Relaxed crystal structures

Ca2Pd4Zn3 (Cmce), relaxed in r2SCAN:
{"group": "Cmce", "cell": {"a": 5.62, "b": 15.168, "c": 7.463}, "sites": [["Ca", "8f", 0, 0.1075, 0.4131], ["Pd", "8e", 0.25, 0.4367, 0.25], ["Pd", "8f", 0, 0.1766, 0.0189], ["Zn", "4a", 0, 0, 0], ["Zn", "8e", 0.25, 0.2693, 0.25]]}

TiIr2Zn (Fm-3m), relaxed in r2SCAN:
{"group": "Fm-3m", "cell": {"a": 6.081}, "sites": [["Ir", "8c", 0.25, 0.25, 0.25], ["Zn", "4a", 0, 0, 0], ["Ti", "4b", 0.5, 0.5, 0.5]]}

VOsIrZn (F-43m), relaxed in r2SCAN:
{"group": "F-43m", "cell": {"a": 5.998}, "sites": [["Ir", "4c", 0.25, 0.25, 0.25], ["Os", "4d", 0.75, 0.75, 0.75], ["Zn", "4a", 0, 0, 0], ["V", "4b", 0.5, 0.5, 0.5]]}

V8Os8Ir8Zn8H (Imm2), no spin, relaxed in r2SCAN:
{"group": "Imm2", "cell": {"a": 8.477, "b": 8.477, "c": 12.115}, "sites": [["V", "4c", 0.2479, 0, 0], ["V", "4c", 0.2521, 0, 0.5002], ["V", "4d", 0, 0.2529, 0.249], ["V", "4d", 0, 0.2539, 0.752], ["Os", "2a", 0, 0, 0.3626], ["Os", "2a", 0, 0, 0.8756], ["Os", "2b", 0, 0.5, 0.3773], ["Os", "2b", 0, 0.5, 0.8787], ["Os", "8e", 0.2493, 0.2485, 0.6255], ["Ir", "2a", 0, 0, 0.1252], ["Ir", "2a", 0, 0, 0.6402], ["Ir", "2b", 0, 0.5, 0.1224], ["Ir", "2b", 0, 0.5, 0.6233], ["Ir", "8e", 0.2493, 0.2486, 0.3752], ["Zn", "4c", 0.2551, 0, 0.2482], ["Zn", "4c", 0.2555, 0, 0.7526], ["Zn", "4d", 0, 0.2474, 0.0005], ["Zn", "4d", 0, 0.2499, 0.5003], ["H", "2a", 0, 0, 0.5018]]}

TaOsIrZn (F-43m), relaxed in r2SCAN:
{"group": "F-43m", "cell": {"a": 6.187}, "sites": [["Ir", "4c", 0.25, 0.25, 0.25], ["Os", "4d", 0.75, 0.75, 0.75], ["Zn", "4a", 0, 0, 0], ["Ta", "4b", 0.5, 0.5, 0.5]]}

NbOsIrZn (F-43m), relaxed in r2SCAN:
{"group": "F-43m", "cell": {"a": 6.193}, "sites": [["Ir", "4c", 0.25, 0.25, 0.25], ["Os", "4d", 0.75, 0.75, 0.75], ["Zn", "4a", 0, 0, 0], ["Nb", "4b", 0.5, 0.5, 0.5]]}

Ta4Os4Ir4Zn3Al (P-43m), relaxed in r2SCAN:
{"group": "P-43m", "cell": {"a": 6.194}, "sites": [["Al", "1a", 0, 0, 0], ["Zn", "3c", 0, 0.5, 0.5], ["Ta", "1b", 0.5, 0.5, 0.5], ["Ta", "3d", 0.5, 0, 0], ["Ir", "4e", 0.2499, 0.2499, 0.2499], ["Os", "4e", 0.752, 0.752, 0.752]]}

TiTa3Os4Ir4Zn3Al (P-43m), relaxed in r2SCAN:
{"group": "P-43m", "cell": {"a": 6.164}, "sites": [["Al", "1a", 0, 0, 0], ["Zn", "3c", 0, 0.5, 0.5], ["Ti", "1b", 0.5, 0.5, 0.5], ["Ta", "3d", 0.5, 0, 0], ["Ir", "4e", 0.2505, 0.2505, 0.2505], ["Os", "4e", 0.7505, 0.7505, 0.7505]]}

Ta3VOs4Ir4Zn4 (P-43m), relaxed in r2SCAN:
{"group": "P-43m", "cell": {"a": 6.142}, "sites": [["V", "1a", 0, 0, 0], ["Ta", "3c", 0, 0.5, 0.5], ["Zn", "1b", 0.5, 0.5, 0.5], ["Zn", "3d", 0.5, 0, 0], ["Ir", "4e", 0.2468, 0.2468, 0.2468], ["Os", "4e", 0.7552, 0.7552, 0.7552]]}

Ta6V2Os8Ir8Zn8H (P1), no spin, relaxed in r2SCAN:
{"group": "P1", "cell": {"a": 8.712, "b": 8.713, "c": 8.702, "alpha": 59.99, "beta": 60.06, "gamma": 59.91}, "sites": [["V", "1a", 0.985, 0.995, 0.005], ["Ta", "1a", 0.5006, -0.0004, 0.0007], ["Ta", "1a", -0.0009, 0.5017, -0.0002], ["Ta", "1a", -0.0011, 0, 0.5024], ["Ta", "1a", 0.5008, 0.4988, 0.0001], ["Ta", "1a", 0.4998, 0.0008, 0.4992], ["Ta", "1a", -0.0007, 0.4997, 0.5008], ["V", "1a", 0.5004, 0.5004, 0.5001], ["Zn", "1a", 0.2497, 0.2515, 0.2521], ["Zn", "1a", 0.7484, 0.2502, 0.251], ["Zn", "1a", 0.25, 0.7498, 0.2509], ["Zn", "1a", 0.2529, 0.2603, 0.74], ["Zn", "1a", 0.7488, 0.7489, 0.2521], ["Zn", "1a", 0.7496, 0.2515, 0.749], ["Zn", "1a", 0.2492, 0.7494, 0.7499], ["Zn", "1a", 0.7516, 0.7487, 0.7498], ["Ir", "1a", 0.1199, 0.1296, 0.1318], ["Ir", "1a", 0.6267, 0.1239, 0.1237], ["Ir", "1a", 0.1235, 0.6294, 0.1235], ["Ir", "1a", 0.1236, 0.1228, 0.6295], ["Ir", "1a", 0.6232, 0.6237, 0.129], ["Ir", "1a", 0.6234, 0.1288, 0.624], ["Ir", "1a", 0.1276, 0.6259, 0.6231], ["Ir", "1a", 0.624, 0.6243, 0.6247], ["Os", "1a", 0.3776, 0.379, 0.3761], ["Os", "1a", 0.8666, 0.3782, 0.3779], ["Os", "1a", 0.377, 0.8673, 0.3782], ["Os", "1a", 0.377, 0.3777, 0.8679], ["Os", "1a", 0.8769, 0.8781, 0.3673], ["Os", "1a", 0.8771, 0.3657, 0.8795], ["Os", "1a", 0.3727, 0.8733, 0.8732], ["Os", "1a", 0.8747, 0.8782, 0.879], ["H", "1a", 0.1843, 0.0478, 0.9561]]}

Ta3WOs5Ir3Zn4 (R3m), relaxed in r2SCAN:
{"group": "R3m", "cell": {"a": 8.732, "c": 10.687}, "sites": [["Ta", "9b", 0.1657, 0.8343, 0], ["W", "3a", 0, 0, 0.6721], ["Os", "3a", 0, 0, 0.4212], ["Os", "3a", 0, 0, 0.9158], ["Os", "9b", 0.1649, 0.8351, 0.7492], ["Ir", "9b", 0.1675, 0.8325, 0.2509], ["Zn", "3a", 0, 0, 0.1679], ["Zn", "9b", 0.1665, 0.8335, 0.5003]]}

TaOsIrZn (P42/mmc), relaxed in r2SCAN:
{"group": "P4_2/mmc", "cell": {"a": 4.354, "c": 6.251}, "sites": [["Ta", "2c", 0, 0.5, 0], ["Zn", "2d", 0, 0.5, 0.5], ["Os", "2e", 0, 0, 0.25], ["Ir", "2f", 0.5, 0.5, 0.25]]}

TaRePtZn (F-43m), relaxed in r2SCAN:
{"group": "F-43m", "cell": {"a": 6.256}, "sites": [["Pt", "4c", 0.25, 0.25, 0.25], ["Re", "4d", 0.75, 0.75, 0.75], ["Zn", "4a", 0, 0, 0], ["Ta", "4b", 0.5, 0.5, 0.5]]}

Ta16Os16Ir16Zn15Al (I-43m), relaxed in r2SCAN:
{"group": "I-43m", "cell": {"a": 12.378}, "sites": [["Al", "2a", 0, 0, 0], ["Zn", "6b", 0, 0.5, 0.5], ["Zn", "24g", 0.2497, 0.2497, 0], ["Ta", "12e", 0.2518, 0, 0], ["Ta", "12d", 0.25, 0.5, 0], ["Ta", "8c", 0.25, 0.25, 0.25], ["Ir", "8c", 0.1241, 0.1241, 0.1241], ["Ir", "24g", 0.3748, 0.3748, 0.125], ["Os", "8c", 0.8762, 0.8762, 0.8762], ["Os", "24g", 0.6252, 0.6252, 0.875]]}

VOsIrZn (P4/nmm), relaxed in r2SCAN:
{"group": "P4/nmm", "origin": 2, "cell": {"a": 4.241, "c": 6.005}, "sites": [["Os", "2a", 0.75, 0.25, 0], ["Ir", "2b", 0.75, 0.25, 0.5], ["V", "2c", 0.25, 0.25, 0.237], ["Zn", "2c", 0.25, 0.25, 0.7458]]}

VOsIrZn (R-3m), relaxed in r2SCAN:
{"group": "R-3m", "cell": {"a": 4.243, "c": 20.771}, "sites": [["Zn", "3a", 0, 0, 0], ["Zn", "3b", 0, 0, 0.5], ["Os", "6c", 0, 0, 0.1248], ["V", "6c", 0, 0, 0.2477], ["Ir", "6c", 0, 0, 0.3748]]}
